Relaxed structures from a DFT study of interstitial H at the Si core of the basal 90° Shockley partial in SiC (P63mc)

They can include metastable forms and reference structures, such as a clean host or a free molecule. Learned potentials proposed many of the starting structures, and made any amorphous part.

The defect in the dipole's cell (C448HSi448, charge -1), relaxed in r2SCAN:
897
Lattice="19.5304 -20.1947 -1.4829 17.7455 20.1947 1.5496 0 0 12.3107" pbc="T T T"
C 7.012 -2.982 -0.084
Si 5.334 -2.255 -0.103
C 19.108 -17.969 -0.03
Si 20.904 -17.345 -0.032
C 20.988 -15.451 -0.009
C 15.697 -15.42 -0.008
Si 17.467 -14.8 -0.005
Si 22.779 -14.826 -0.003
C 17.504 -12.906 0.015
C 22.818 -12.921 0.023
Si 15.74 -12.275 0.017
Si 21.044 -12.285 0.022
Si 26.391 -12.311 0.046
C 10.43 -10.42 0.025
C 15.739 -10.395 0.034
C 21.054 -10.39 0.04
Si 13.964 -9.78 0.035
Si 19.274 -9.759 0.041
Si 24.621 -9.744 0.049
C 8.649 -7.956 0.006
Si 10.421 -7.36 0.038
C 31.811 -5.311 0.034
Si 6.935 -4.856 -0.032
Si 28.18 -4.568 0.034
C 33.732 -2.806 0.001
C 28.171 -2.617 -0.011
Si 31.955 -2.143 -0.004
C 26.401 -10.395 0.052
C 13.942 -7.901 0.052
C 19.251 -7.863 0.06
C 24.616 -7.829 0.063
C 29.974 -7.823 0.053
Si 15.697 -7.259 0.061
Si 21.023 -7.228 0.064
Si 26.4 -7.171 0.064
C 10.412 -5.51 0.062
C 15.644 -5.375 0.085
C 20.967 -5.338 0.084
C 26.384 -5.255 0.076
Si 12.139 -4.821 0.085
Si 17.392 -4.727 0.088
Si 22.738 -4.688 0.089
C 12.083 -2.935 0.132
C 17.275 -2.834 0.111
C 22.613 -2.797 0.113
Si 15.48 -2.219 0.122
Si 20.79 -2.184 0.11
Si 26.215 -2.036 0.136
C 15.251 -0.334 0.149
C 20.557 -0.302 0.124
Si 18.761 0.322 0.121
Si 10.32 -2.409 0.157
C 25.71 -0.2 0.228
Si 13.426 0.279 0.197
Si 23.981 0.376 0.153
C 9.897 -0.575 0.453
C 8.31 -0.56 1.101
C 4.439 -2.877 1.448
Si 7.891 -2.393 1.442
C 2.934 -0.319 1.414
C 29.603 -0.156 1.379
Si 4.761 0.292 1.366
C 4.941 2.183 1.431
Si 6.78 2.768 1.439
Si 18.25 -17.332 1.512
C 23.66 -15.471 1.532
C 18.334 -15.439 1.531
Si 14.841 -14.771 1.534
Si 20.114 -14.811 1.534
Si 7.768 -7.355 1.538
C 7.78 -5.498 1.521
C 30.983 -2.74 1.543
Si 2.715 -2.215 1.452
Si 34.668 -2.183 1.532
Si 29.153 -2.012 1.522
C 34.884 -0.29 1.498
Si 36.685 0.333 1.506
Si 31.395 0.398 1.464
C 31.596 2.286 1.513
Si 33.365 2.884 1.521
Si 28.176 2.997 1.542
C 6.822 4.676 1.494
C 28.183 4.857 1.547
Si 29.951 5.445 1.547
Si 10.431 10.443 1.545
C 15.801 12.31 1.532
C 21.101 12.281 1.534
Si 17.585 12.932 1.529
Si 22.873 12.883 1.535
Si 12.241 12.982 1.532
C 17.646 14.824 1.508
C 22.91 14.761 1.512
Si 14.096 15.491 1.508
Si 19.436 15.451 1.502
C 19.557 17.348 1.471
Si 17.812 17.996 1.474
C 14.864 -12.888 1.553
C 20.155 -12.912 1.557
C 25.491 -12.944 1.577
Si 13.094 -12.274 1.554
Si 18.386 -12.281 1.558
Si 23.715 -12.293 1.568
C 13.09 -10.406 1.57
C 18.391 -10.393 1.576
C 23.727 -10.388 1.583
Si 11.314 -9.81 1.567
Si 16.615 -9.764 1.578
Si 21.944 -9.752 1.583
Si 27.293 -9.742 1.594
C 11.302 -7.947 1.578
C 16.589 -7.874 1.597
C 21.929 -7.85 1.6
C 27.297 -7.817 1.6
Si 13.054 -7.3 1.593
Si 18.353 -7.241 1.602
Si 23.708 -7.205 1.604
Si 29.08 -7.162 1.591
C 13.018 -5.425 1.619
C 18.294 -5.354 1.623
C 23.665 -5.309 1.622
C 29.091 -5.232 1.58
Si 9.543 -4.92 1.602
Si 14.752 -4.753 1.628
Si 20.054 -4.711 1.627
Si 25.447 -4.636 1.624
Si 30.917 -4.641 1.569
C 19.93 -2.82 1.648
H 27.383 -0.968 1.574
C 10.51 2.085 1.649
C 15.935 2.202 1.647
C 21.241 2.23 1.638
C 26.463 2.317 1.622
Si 12.304 2.77 1.647
Si 17.699 2.837 1.636
Si 22.984 2.874 1.636
C 12.237 4.673 1.604
C 17.614 4.726 1.608
C 22.92 4.76 1.606
Si 8.628 5.289 1.561
Si 14.021 5.332 1.602
Si 19.38 5.363 1.603
Si 24.669 5.416 1.593
C 8.638 7.22 1.555
C 13.993 7.24 1.578
C 19.34 7.257 1.581
C 24.645 7.292 1.577
C 29.956 7.318 1.563
Si 12.205 7.867 1.57
Si 17.56 7.879 1.577
Si 22.872 7.887 1.578
Si 28.181 7.914 1.565
C 12.208 9.779 1.552
C 17.551 9.771 1.557
C 22.858 9.762 1.562
Si 15.777 10.409 1.552
Si 21.091 10.393 1.556
Si 26.399 10.374 1.566
C 9.558 -3.089 1.667
C 14.65 -2.86 1.659
C 25.34 -2.745 1.656
Si 12.867 -2.261 1.681
Si 18.124 -2.2 1.651
Si 23.483 -2.149 1.656
C 17.912 -0.316 1.664
C 23.179 -0.277 1.696
Si 16.103 0.309 1.679
Si 21.399 0.337 1.669
C 12.575 -0.378 1.763
Si 26.632 0.389 1.831
Si 10.705 0.185 1.892
Si 7.493 0.206 2.748
C 5.621 -0.361 2.876
Si 28.825 0.578 2.942
C 19.11 -17.969 3.048
Si 20.905 -17.345 3.046
Si 6.936 -4.855 3.045
C 7.012 -2.982 2.993
Si 5.334 -2.255 2.975
C 32.252 -0.258 3
Si 2.075 0.321 2.962
Si 34.041 0.35 3.034
C 7.687 2.104 2.968
C 2.245 2.213 2.985
Si 4.058 2.826 2.978
Si 5.933 5.334 3.035
C 14.977 14.843 3.049
C 20.291 14.806 3.046
Si 22.071 15.42 3.042
Si 16.778 15.467 3.043
C 16.897 17.364 3.018
C 20.989 -15.45 3.069
C 15.698 -15.421 3.07
Si 17.468 -14.8 3.074
Si 22.78 -14.826 3.075
C 17.504 -12.906 3.094
C 22.818 -12.92 3.101
Si 15.74 -12.274 3.095
Si 21.045 -12.285 3.1
Si 26.391 -12.311 3.124
C 10.43 -10.419 3.103
C 15.739 -10.395 3.113
C 21.054 -10.39 3.118
C 26.401 -10.395 3.129
Si 13.964 -9.78 3.113
Si 19.274 -9.759 3.119
Si 24.621 -9.744 3.126
C 8.648 -7.955 3.083
C 13.942 -7.901 3.13
C 19.251 -7.863 3.138
C 24.617 -7.829 3.14
C 29.974 -7.823 3.13
Si 10.421 -7.36 3.116
Si 15.697 -7.259 3.138
Si 21.024 -7.228 3.142
Si 26.401 -7.17 3.142
C 10.412 -5.51 3.14
C 31.813 -5.313 3.107
Si 28.185 -4.569 3.125
C 33.738 -2.809 3.077
C 28.179 -2.618 3.117
Si 31.964 -2.143 3.063
C 34.214 2.242 3.057
C 29.041 2.428 3.07
Si 9.545 2.693 3.139
Si 25.592 2.925 3.149
Si 30.784 2.955 3.062
C 9.529 4.627 3.118
C 14.935 4.71 3.147
C 20.275 4.737 3.147
C 25.554 4.806 3.125
C 30.827 4.829 3.082
Si 11.321 5.298 3.133
Si 16.71 5.353 3.142
Si 22.033 5.377 3.141
Si 27.305 5.454 3.093
C 11.312 7.221 3.111
C 16.672 7.252 3.119
C 21.996 7.265 3.12
C 27.297 7.32 3.102
Si 9.532 7.869 3.095
Si 14.886 7.874 3.114
Si 20.222 7.881 3.117
Si 25.523 7.904 3.111
C 9.538 9.79 3.084
C 14.883 9.773 3.094
C 20.209 9.766 3.098
C 25.512 9.767 3.106
Si 13.106 10.42 3.088
Si 18.44 10.403 3.092
Si 23.74 10.38 3.098
C 13.128 12.331 3.072
C 18.459 12.299 3.071
C 23.74 12.255 3.079
Si 14.92 12.948 3.068
Si 20.236 12.916 3.069
C 15.644 -5.375 3.162
C 20.968 -5.338 3.161
C 26.385 -5.254 3.155
Si 12.139 -4.821 3.162
Si 17.392 -4.727 3.166
Si 22.739 -4.689 3.167
C 12.083 -2.935 3.209
C 17.274 -2.835 3.188
C 22.617 -2.798 3.193
Si 10.32 -2.409 3.234
Si 15.48 -2.219 3.2
Si 20.792 -2.185 3.19
Si 26.225 -2.063 3.187
C 15.251 -0.334 3.227
C 20.562 -0.303 3.209
Si 18.763 0.322 3.202
Si 24.027 0.358 3.244
C 13.244 2.171 3.198
C 18.601 2.215 3.179
C 23.866 2.254 3.174
Si 15.019 2.818 3.182
Si 20.356 2.849 3.173
Si 13.426 0.278 3.275
C 25.781 -0.24 3.356
C 9.897 -0.575 3.53
C 8.309 -0.56 4.179
C 29.684 -0.195 4.449
Si 4.761 0.292 4.444
C 4.439 -2.877 4.526
Si 7.89 -2.393 4.519
Si 2.715 -2.215 4.53
C 2.934 -0.319 4.492
Si 31.44 0.387 4.536
C 4.941 2.183 4.508
Si 6.78 2.768 4.516
C 19.557 17.348 4.549
C 18.011 19.892 4.526
Si 18.251 -17.332 4.591
C 23.661 -15.471 4.61
C 18.335 -15.44 4.609
Si 14.837 -14.777 4.611
Si 20.115 -14.811 4.612
C 14.861 -12.892 4.631
C 20.155 -12.912 4.634
Si 13.094 -12.273 4.632
Si 18.386 -12.282 4.636
Si 23.715 -12.293 4.645
C 13.09 -10.406 4.648
Si 11.314 -9.81 4.645
Si 7.768 -7.354 4.616
C 7.78 -5.497 4.599
Si 30.928 -4.657 4.647
C 31.012 -2.76 4.621
Si 34.672 -2.184 4.609
Si 29.222 -2.045 4.598
C 34.89 -0.29 4.578
Si 36.688 0.333 4.584
C 31.604 2.28 4.593
Si 33.37 2.884 4.6
Si 28.177 3.024 4.612
C 6.822 4.677 4.572
C 28.184 4.875 4.628
Si 8.628 5.289 4.639
Si 29.954 5.451 4.623
C 8.638 7.22 4.633
C 29.958 7.322 4.641
Si 12.205 7.867 4.647
Si 28.181 7.915 4.642
C 12.208 9.779 4.629
C 17.552 9.771 4.635
C 22.859 9.761 4.639
Si 10.431 10.443 4.622
Si 15.777 10.409 4.629
Si 21.091 10.393 4.633
Si 26.398 10.375 4.643
C 15.801 12.31 4.609
C 21.101 12.281 4.612
Si 17.585 12.932 4.606
Si 22.873 12.884 4.613
Si 12.242 12.981 4.607
C 17.646 14.824 4.585
C 22.91 14.761 4.589
Si 14.098 15.489 4.584
Si 19.436 15.451 4.58
Si 17.812 17.996 4.551
C 25.491 -12.944 4.655
C 18.391 -10.393 4.654
C 23.727 -10.388 4.661
Si 16.615 -9.764 4.656
Si 21.944 -9.752 4.661
Si 27.293 -9.743 4.672
C 11.302 -7.947 4.655
C 16.589 -7.875 4.675
C 21.929 -7.85 4.678
C 27.298 -7.817 4.678
Si 13.054 -7.3 4.671
Si 18.353 -7.242 4.68
Si 23.708 -7.206 4.682
Si 29.082 -7.168 4.67
C 13.018 -5.425 4.697
C 18.294 -5.355 4.701
C 23.665 -5.311 4.7
C 29.098 -5.241 4.662
Si 9.543 -4.92 4.68
Si 14.752 -4.753 4.706
Si 20.054 -4.712 4.705
Si 25.447 -4.64 4.704
C 9.557 -3.089 4.744
C 14.649 -2.86 4.737
C 19.93 -2.821 4.726
C 25.351 -2.751 4.736
Si 18.124 -2.201 4.728
Si 23.492 -2.154 4.734
C 17.912 -0.316 4.743
Si 21.414 0.336 4.749
C 10.51 2.085 4.726
C 15.935 2.202 4.725
C 21.248 2.229 4.715
C 26.445 2.381 4.702
Si 12.303 2.77 4.724
Si 17.7 2.837 4.714
Si 22.993 2.869 4.708
C 12.237 4.673 4.681
C 17.614 4.726 4.686
C 22.923 4.756 4.681
Si 14.021 5.333 4.68
Si 19.381 5.363 4.681
Si 24.672 5.413 4.664
C 13.993 7.24 4.656
C 19.34 7.257 4.659
C 24.647 7.29 4.652
Si 17.56 7.879 4.655
Si 22.873 7.887 4.654
Si 12.867 -2.261 4.758
C 12.575 -0.378 4.84
C 23.204 -0.279 4.782
Si 16.103 0.309 4.757
Si 26.652 0.525 4.874
Si 10.705 0.185 4.969
Si 7.493 0.206 5.826
Si 28.847 0.54 5.916
C 5.621 -0.361 5.954
Si 2.076 0.321 6.04
C 7.687 2.104 6.046
C 19.11 -17.969 6.127
Si 20.905 -17.345 6.124
C 20.989 -15.451 6.147
C 15.695 -15.423 6.147
Si 6.935 -4.855 6.123
C 7.012 -2.981 6.071
Si 5.334 -2.255 6.053
Si 31.977 -2.147 6.145
C 32.266 -0.263 6.085
Si 34.05 0.349 6.117
C 2.246 2.213 6.063
C 34.217 2.241 6.137
C 29.017 2.396 6.134
Si 4.058 2.826 6.056
Si 30.773 2.942 6.134
Si 5.933 5.334 6.112
C 13.128 12.33 6.149
C 18.459 12.299 6.149
Si 14.92 12.947 6.145
Si 20.235 12.916 6.147
C 14.978 14.842 6.126
C 20.291 14.806 6.123
Si 22.071 15.42 6.119
Si 16.779 15.466 6.121
C 16.9 17.363 6.096
Si 17.466 -14.801 6.151
Si 22.78 -14.826 6.153
C 17.503 -12.907 6.171
C 22.818 -12.921 6.179
Si 15.739 -12.277 6.173
Si 21.045 -12.285 6.177
Si 26.391 -12.312 6.201
C 10.43 -10.418 6.181
C 15.738 -10.396 6.19
C 21.054 -10.39 6.196
C 26.401 -10.395 6.207
Si 13.964 -9.78 6.191
Si 19.274 -9.759 6.197
Si 24.621 -9.744 6.204
C 8.648 -7.955 6.161
C 13.941 -7.901 6.208
C 19.251 -7.863 6.215
C 24.617 -7.829 6.218
C 29.976 -7.826 6.209
Si 10.421 -7.36 6.194
Si 15.697 -7.259 6.216
Si 21.024 -7.229 6.22
Si 26.402 -7.173 6.22
C 10.412 -5.51 6.218
C 15.643 -5.375 6.24
C 20.967 -5.339 6.239
C 26.386 -5.256 6.233
C 31.817 -5.318 6.188
Si 12.139 -4.821 6.24
Si 17.392 -4.727 6.243
Si 22.739 -4.69 6.244
Si 28.183 -4.571 6.195
C 33.745 -2.812 6.156
C 28.177 -2.601 6.168
Si 9.545 2.693 6.217
Si 20.359 2.849 6.249
Si 25.58 2.955 6.236
C 9.529 4.627 6.196
C 14.935 4.711 6.224
C 20.276 4.737 6.223
C 25.55 4.823 6.208
C 30.818 4.818 6.158
Si 11.321 5.298 6.21
Si 16.71 5.353 6.22
Si 22.035 5.376 6.216
Si 27.304 5.463 6.172
C 11.312 7.221 6.188
C 16.672 7.252 6.197
C 21.997 7.264 6.196
C 27.297 7.325 6.181
Si 9.532 7.868 6.173
Si 14.886 7.874 6.192
Si 20.222 7.881 6.194
Si 25.521 7.905 6.188
C 9.538 9.79 6.161
C 14.883 9.773 6.171
C 20.209 9.766 6.175
C 25.512 9.768 6.183
Si 13.106 10.419 6.165
Si 18.44 10.403 6.17
Si 23.739 10.381 6.176
C 23.74 12.256 6.157
C 12.083 -2.935 6.287
C 17.273 -2.836 6.265
C 22.617 -2.799 6.27
Si 10.32 -2.409 6.312
Si 15.479 -2.219 6.277
Si 20.792 -2.187 6.266
Si 26.225 -2.069 6.272
C 15.249 -0.334 6.304
C 20.568 -0.304 6.284
Si 18.766 0.322 6.278
Si 24.056 0.365 6.323
C 13.243 2.171 6.276
C 18.603 2.215 6.255
C 23.87 2.257 6.255
Si 15.018 2.818 6.259
C 25.854 -0.215 6.41
Si 13.425 0.278 6.352
C 9.896 -0.575 6.608
C 8.309 -0.56 7.256
C 29.64 -0.196 7.494
Si 4.761 0.292 7.522
C 4.439 -2.877 7.604
Si 7.89 -2.393 7.597
Si 2.715 -2.215 7.608
C 2.934 -0.319 7.57
Si 31.422 0.384 7.602
C 4.941 2.183 7.586
Si 6.78 2.768 7.594
C 6.822 4.676 7.65
C 19.557 17.348 7.627
Si 17.813 17.995 7.629
C 18.012 19.892 7.606
Si 18.248 -17.333 7.668
C 23.661 -15.471 7.688
C 18.333 -15.441 7.687
Si 14.835 -14.778 7.689
Si 20.113 -14.812 7.69
C 14.86 -12.894 7.708
C 20.154 -12.912 7.712
C 25.491 -12.945 7.733
Si 13.093 -12.274 7.71
Si 18.386 -12.282 7.713
Si 23.715 -12.293 7.723
C 13.089 -10.407 7.725
C 18.39 -10.393 7.732
C 23.727 -10.388 7.739
Si 11.314 -9.81 7.723
Si 16.615 -9.765 7.733
Si 21.944 -9.752 7.739
Si 27.293 -9.744 7.75
C 11.302 -7.947 7.733
Si 7.768 -7.355 7.694
Si 13.054 -7.3 7.749
Si 29.082 -7.167 7.746
C 7.78 -5.498 7.677
C 29.096 -5.236 7.736
Si 30.927 -4.657 7.724
C 31.006 -2.759 7.695
Si 34.674 -2.184 7.689
Si 29.212 -2.048 7.668
C 34.89 -0.291 7.661
Si 36.689 0.333 7.665
C 31.595 2.275 7.666
Si 33.365 2.881 7.676
Si 28.17 3.016 7.686
C 28.182 4.868 7.702
Si 8.628 5.289 7.716
Si 24.668 5.422 7.746
Si 29.951 5.448 7.7
C 8.638 7.22 7.71
C 13.993 7.24 7.733
C 19.34 7.257 7.736
C 24.645 7.295 7.731
C 29.957 7.32 7.718
Si 12.205 7.866 7.725
Si 17.56 7.879 7.732
Si 22.872 7.889 7.732
Si 28.181 7.917 7.721
C 12.208 9.779 7.707
C 17.552 9.771 7.712
C 22.858 9.763 7.717
Si 10.431 10.441 7.7
Si 15.778 10.408 7.707
Si 21.091 10.394 7.711
Si 26.398 10.374 7.721
C 15.801 12.31 7.687
C 21.101 12.281 7.69
Si 17.585 12.932 7.684
Si 22.873 12.884 7.691
Si 12.243 12.977 7.687
C 17.646 14.824 7.663
C 22.909 14.761 7.667
Si 14.102 15.486 7.663
Si 19.436 15.451 7.657
C 16.588 -7.875 7.752
C 21.929 -7.85 7.756
C 27.298 -7.818 7.756
Si 18.353 -7.242 7.757
Si 23.709 -7.206 7.76
C 13.018 -5.426 7.775
C 18.293 -5.355 7.778
C 23.665 -5.309 7.778
Si 9.543 -4.92 7.758
Si 14.752 -4.753 7.783
Si 20.053 -4.713 7.782
Si 25.448 -4.64 7.781
C 9.557 -3.089 7.822
C 14.649 -2.86 7.815
C 19.929 -2.822 7.801
C 25.351 -2.743 7.813
Si 12.867 -2.261 7.836
Si 18.123 -2.201 7.805
Si 23.487 -2.155 7.811
C 17.909 -0.317 7.816
Si 16.101 0.308 7.833
Si 21.417 0.337 7.823
C 10.51 2.085 7.804
C 15.935 2.202 7.802
C 21.249 2.229 7.792
C 26.434 2.387 7.784
Si 12.303 2.77 7.802
Si 17.7 2.837 7.79
Si 22.992 2.871 7.789
C 12.237 4.673 7.759
C 17.614 4.726 7.763
C 22.923 4.758 7.759
Si 14.021 5.332 7.757
Si 19.381 5.364 7.758
C 12.575 -0.378 7.918
C 23.219 -0.278 7.853
Si 10.705 0.185 8.047
Si 26.629 0.538 8.005
Si 7.493 0.206 8.903
C 5.622 -0.361 9.032
Si 28.83 0.545 8.981
C 7.012 -2.982 9.149
Si 5.334 -2.255 9.13
Si 2.076 0.321 9.119
C 7.687 2.104 9.123
C 2.245 2.213 9.141
Si 4.058 2.826 9.134
C 19.108 -17.97 9.204
Si 20.904 -17.346 9.202
C 20.988 -15.451 9.225
C 15.693 -15.424 9.224
Si 17.465 -14.802 9.229
Si 22.779 -14.826 9.23
C 17.502 -12.907 9.249
C 8.649 -7.956 9.239
Si 6.935 -4.856 9.201
C 33.739 -2.81 9.233
C 28.17 -2.602 9.24
Si 31.968 -2.148 9.223
C 32.239 -0.261 9.16
Si 34.036 0.349 9.193
C 34.211 2.24 9.213
C 29.011 2.393 9.206
Si 30.769 2.94 9.21
C 30.816 4.816 9.234
Si 5.933 5.334 9.19
C 9.538 9.789 9.239
C 14.884 9.773 9.249
Si 13.106 10.418 9.243
Si 18.44 10.403 9.248
C 13.129 12.329 9.228
C 18.459 12.299 9.227
C 23.74 12.256 9.235
Si 14.921 12.946 9.224
Si 20.235 12.917 9.224
C 14.979 14.841 9.205
C 20.291 14.806 9.201
Si 22.071 15.42 9.197
Si 16.78 15.466 9.199
C 16.9 17.363 9.175
C 22.818 -12.921 9.256
Si 15.738 -12.277 9.25
Si 21.044 -12.285 9.255
Si 26.391 -12.312 9.279
C 10.43 -10.42 9.259
C 15.738 -10.396 9.268
C 21.054 -10.39 9.273
C 26.401 -10.395 9.285
Si 13.964 -9.781 9.268
Si 19.274 -9.759 9.274
Si 24.621 -9.744 9.282
C 13.942 -7.901 9.285
C 19.251 -7.863 9.293
C 24.617 -7.829 9.296
C 29.975 -7.826 9.286
Si 10.421 -7.36 9.272
Si 15.697 -7.259 9.294
Si 21.023 -7.229 9.297
Si 26.401 -7.172 9.298
C 10.412 -5.51 9.295
C 15.643 -5.375 9.318
C 20.967 -5.339 9.316
C 26.384 -5.254 9.311
C 31.815 -5.316 9.265
Si 12.139 -4.821 9.318
Si 17.392 -4.727 9.321
Si 22.738 -4.69 9.322
Si 28.181 -4.572 9.272
C 17.274 -2.835 9.343
C 22.614 -2.799 9.344
Si 20.789 -2.186 9.341
C 18.601 2.216 9.332
C 23.866 2.26 9.336
Si 9.545 2.693 9.294
Si 15.018 2.818 9.336
Si 20.356 2.85 9.326
Si 25.574 2.962 9.322
C 9.529 4.627 9.274
C 14.935 4.71 9.302
C 20.275 4.738 9.3
C 25.548 4.827 9.288
Si 11.321 5.298 9.288
Si 16.71 5.353 9.297
Si 22.033 5.379 9.294
Si 27.303 5.46 9.25
C 11.312 7.221 9.266
C 16.672 7.252 9.274
C 21.997 7.266 9.274
C 27.297 7.323 9.258
Si 9.532 7.868 9.25
Si 14.886 7.874 9.269
Si 20.222 7.881 9.272
Si 25.521 7.905 9.268
C 20.209 9.766 9.253
C 25.512 9.768 9.261
Si 23.739 10.381 9.254
C 12.083 -2.935 9.365
Si 10.32 -2.409 9.389
Si 15.48 -2.219 9.355
Si 26.219 -2.073 9.361
C 15.25 -0.334 9.382
C 20.557 -0.304 9.351
Si 13.425 0.278 9.429
Si 18.761 0.322 9.35
Si 24.039 0.367 9.41
C 13.244 2.171 9.353
C 25.839 -0.218 9.507
C 9.897 -0.575 9.686
C 8.309 -0.56 10.334
C 2.935 -0.319 10.648
C 29.6 -0.192 10.574
Si 4.761 0.292 10.599
Si 18.247 -17.333 10.745
C 4.439 -2.877 10.682
Si 7.891 -2.393 10.675
Si 2.715 -2.215 10.686
Si 29.202 -2.053 10.747
C 34.881 -0.29 10.737
Si 36.684 0.333 10.742
Si 31.399 0.387 10.683
C 4.941 2.183 10.664
C 31.59 2.276 10.742
Si 6.78 2.768 10.672
C 6.823 4.676 10.728
C 17.646 14.824 10.742
C 22.91 14.761 10.745
Si 14.1 15.487 10.741
Si 19.436 15.451 10.736
C 19.557 17.348 10.705
Si 17.812 17.996 10.708
C 18.012 19.891 10.685
C 23.66 -15.471 10.765
C 18.333 -15.44 10.764
Si 14.836 -14.777 10.768
Si 20.113 -14.812 10.767
C 14.86 -12.893 10.786
C 20.155 -12.912 10.789
C 25.491 -12.945 10.81
Si 13.093 -12.275 10.788
Si 18.386 -12.282 10.791
Si 23.715 -12.293 10.801
C 13.09 -10.407 10.803
C 18.391 -10.393 10.809
C 23.727 -10.388 10.816
Si 11.314 -9.811 10.8
Si 16.615 -9.764 10.81
Si 21.944 -9.752 10.816
Si 27.293 -9.743 10.827
C 11.302 -7.948 10.811
C 16.589 -7.875 10.829
C 21.928 -7.85 10.833
C 27.297 -7.818 10.833
Si 7.768 -7.355 10.771
Si 13.054 -7.3 10.826
Si 18.353 -7.242 10.835
Si 23.708 -7.205 10.838
Si 29.081 -7.167 10.823
C 7.78 -5.498 10.754
C 29.095 -5.241 10.81
Si 9.543 -4.92 10.835
Si 30.923 -4.655 10.801
C 31 -2.756 10.771
Si 34.667 -2.183 10.768
Si 33.362 2.881 10.753
Si 28.171 3.013 10.767
C 12.237 4.673 10.837
C 17.614 4.726 10.841
C 22.919 4.761 10.837
C 28.182 4.865 10.778
Si 8.628 5.289 10.794
Si 14.021 5.332 10.835
Si 19.38 5.364 10.836
Si 24.668 5.418 10.829
Si 29.95 5.447 10.779
C 8.638 7.22 10.788
C 13.993 7.24 10.811
C 19.34 7.257 10.814
C 24.645 7.293 10.811
C 29.957 7.318 10.796
Si 12.206 7.866 10.803
Si 17.56 7.879 10.81
Si 22.872 7.888 10.811
Si 28.181 7.914 10.799
C 12.208 9.779 10.785
C 17.552 9.771 10.79
C 22.858 9.762 10.795
Si 10.431 10.441 10.777
Si 15.777 10.408 10.785
Si 21.091 10.394 10.789
Si 26.398 10.374 10.799
C 15.801 12.31 10.766
C 21.101 12.281 10.768
Si 17.585 12.932 10.762
Si 22.873 12.883 10.768
Si 12.243 12.978 10.764
C 13.018 -5.425 10.853
C 18.294 -5.355 10.856
C 23.664 -5.309 10.855
Si 14.752 -4.753 10.861
Si 20.054 -4.712 10.86
Si 25.445 -4.635 10.86
C 9.558 -3.089 10.9
C 14.65 -2.86 10.892
C 19.929 -2.82 10.879
C 25.342 -2.743 10.894
Si 12.867 -2.261 10.913
Si 18.123 -2.2 10.883
Si 23.481 -2.152 10.888
C 17.911 -0.316 10.894
C 23.171 -0.278 10.915
Si 16.102 0.309 10.911
Si 21.395 0.336 10.892
C 10.51 2.085 10.881
C 15.935 2.202 10.88
C 21.242 2.231 10.869
C 26.435 2.384 10.86
Si 12.304 2.77 10.88
Si 17.699 2.837 10.868
Si 22.984 2.878 10.869
C 12.575 -0.378 10.996
Si 10.705 0.185 11.125
Si 26.584 0.537 11.118
Si 7.493 0.206 11.981
C 5.622 -0.361 12.109
Si 28.812 0.545 12.094
C 32.225 -0.255 12.239
Si 2.075 0.321 12.195
C 7.687 2.104 12.201
C 2.245 2.213 12.218
Si 4.058 2.826 12.211
Si 34.028 0.35 12.27
C 34.21 2.241 12.29
C 29.016 2.395 12.283
Si 30.77 2.941 12.29
C 30.817 4.817 12.312
Si 5.933 5.334 12.268
Si 27.304 5.453 12.331
C 11.312 7.221 12.344
C 27.297 7.319 12.336
Si 9.532 7.868 12.328
Si 14.886 7.874 12.347
Si 20.221 7.881 12.35
Si 25.522 7.903 12.346
C 9.538 9.79 12.317
C 14.883 9.773 12.327
C 20.209 9.766 12.331
C 25.512 9.767 12.339
Si 13.106 10.42 12.322
Si 18.44 10.403 12.325
Si 23.74 10.38 12.331
C 13.128 12.331 12.306
C 18.459 12.299 12.305
C 23.74 12.255 12.312
Si 14.92 12.947 12.302
Si 20.235 12.916 12.302
C 14.977 14.843 12.283
C 20.291 14.806 12.279
Si 22.071 15.42 12.275
Si 16.778 15.467 12.277
C 16.896 17.364 12.253
C 13.244 2.171 12.431
C 18.6 2.216 12.41
C 23.853 2.269 12.411
Si 9.545 2.693 12.372
Si 15.019 2.818 12.414
Si 20.354 2.85 12.405
Si 25.582 2.938 12.411
C 9.529 4.627 12.351
C 14.935 4.71 12.38
C 20.274 4.737 12.379
C 25.55 4.814 12.369
Si 11.321 5.298 12.366
Si 16.71 5.353 12.375
Si 22.032 5.378 12.374
C 16.672 7.252 12.352
C 21.996 7.265 12.353
C 18.011 19.892 13.76
